Relaxed point defects in Sc6Rh2Al (Immm)

Each is one defect in a periodic cell, named by the atoms that it adds and removes. Nearby atoms may have rearranged, and its site needn't be the most stable one. Unless it was free, the lattice is the bulk crystal's, which may come from another functional.

One Sc vacancy (Al8Rh16Sc47), relaxed in r2SCAN:
71
Lattice="-8.8124 -8.7763 0 0 8.7763 -9.6235 17.6249 17.5527 -19.2469" pbc="T T T"
Sc 13.261 20.185 -25.689
Rh 5.918 13.191 -24.074
Al 8.812 13.247 -24.101
Sc 7.221 15.767 -24.102
Sc 10.404 15.767 -24.102
Al 13.23 17.55 -24.039
Sc 13.231 20.206 -22.399
Sc 7.088 13.172 -21.761
Sc 10.537 13.172 -21.761
Sc 14.978 17.534 -21.531
Sc 11.483 17.559 -21.518
Sc 8.812 15.868 -20.926
Sc 8.812 10.49 -20.818
Rh 4.431 13.167 -20.556
Sc 6.042 11.241 -19.279
Sc 2.815 11.285 -19.253
Al 8.812 13.217 -19.314
Rh 1.492 8.771 -19.204
Al 4.403 8.771 -19.205
Rh 7.366 8.757 -19.173
Sc 11.593 15.022 -19.24
Sc 14.851 15.114 -19.239
Rh 4.488 13.125 -17.914
Rh 13.137 13.125 -17.914
Sc 8.812 15.708 -17.584
Sc 2.629 8.787 -16.921
Sc 6.179 8.855 -16.904
Sc 7.125 12.966 -16.752
Sc 10.5 12.966 -16.752
Rh 8.812 9.237 -16.242
Sc 4.394 6.148 -16.123
Sc 4.364 11.409 -16.066
Rh 0 8.76 -15.796
Rh 5.908 13.161 -14.464
Rh 11.717 13.161 -14.464
Al 0 4.382 -14.409
Sc -1.612 6.878 -14.425
Sc 1.612 6.878 -14.425
Al 4.394 8.774 -14.415
Sc 7.217 10.628 -14.378
Sc 10.408 10.628 -14.378
Rh 8.812 8.806 -13.286
Sc 4.417 6.135 -12.802
Sc 4.394 11.43 -12.776
Sc -1.772 4.397 -12.123
Sc 1.772 4.397 -12.123
Sc 2.647 8.758 -11.907
Sc 6.142 8.783 -11.895
Sc 0 1.722 -11.277
Sc 0 7.049 -11.271
Sc -6.042 2.465 -9.656
Al -4.403 -0.005 -9.581
Rh -1.492 -0.005 -9.58
Sc -2.815 2.509 -9.629
Al 0 4.415 -9.625
Sc 6.032 6.246 -9.616
Sc 2.774 6.337 -9.615
Rh -7.366 -0.019 -9.55
Sc 0 1.785 -7.974
Sc 0 7.058 -7.837
Sc -2.629 0.011 -7.298
Sc -6.179 0.079 -7.281
Sc -1.765 4.417 -7.138
Sc 1.765 4.417 -7.138
Sc -4.394 -2.629 -6.5
Rh -5.918 -4.362 -4.827
Sc -1.588 1.914 -4.795
Sc 1.588 1.914 -4.795
Rh 0 0.019 -3.514
Sc -4.417 -2.641 -3.179
Rh -4.431 -4.386 -1.309
